Relaxed surfaces of LaCThN (P4/nmm)

Miller indices refer to the conventional cell with roughly a = 3.8 Å, c = 10.7 Å. A slab's termination, or an adsorbate's site, needn't be the most stable one. Unless it was free, the lattice is the bulk crystal's, which may come from another functional.

A (001) slab (2 C, 2 La, 2 N and 2 Th atoms), relaxed in r2SCAN:
8
Lattice="3.7566 0 0 0 3.7566 0 0 0 23.7534" pbc="T T F"
La 2.817 2.817 7.883
N 0.939 0.939 8.132
C 2.817 2.817 10.391
Th 0.939 0.939 10.465
Th 2.817 2.817 13.288
C 0.939 0.939 13.362
N 2.817 2.817 15.621
La 0.939 0.939 15.87

A (110) slab (8 C, 8 La, 8 N and 8 Th atoms), relaxed in r2SCAN:
32
Lattice="5.3126 0 0 0 10.7372 0 0 0 23.6089" pbc="T T F"
La 0 1.425 7.849
La 2.656 9.313 7.849
Th 2.656 4.022 7.862
Th 0 6.715 7.862
N 2.656 1.601 8.034
C 0 4.049 8.028
C 2.656 6.688 8.028
N 0 9.136 8.034
N 0 1.399 10.228
N 2.656 9.338 10.228
La 2.656 1.32 10.393
C 2.656 4.071 10.364
C 0 6.667 10.364
La 0 9.418 10.393
Th 0 3.996 10.466
Th 2.656 6.741 10.466
Th 2.656 3.996 13.143
Th 0 6.741 13.143
La 0 1.32 13.216
C 0 4.071 13.245
C 2.656 6.667 13.245
La 2.656 9.418 13.216
N 2.656 1.399 13.381
N 0 9.338 13.381
N 0 1.601 15.575
C 2.656 4.049 15.581
C 0 6.688 15.581
N 2.656 9.136 15.575
Th 0 4.022 15.747
Th 2.656 6.715 15.747
La 2.656 1.425 15.76
La 0 9.313 15.76
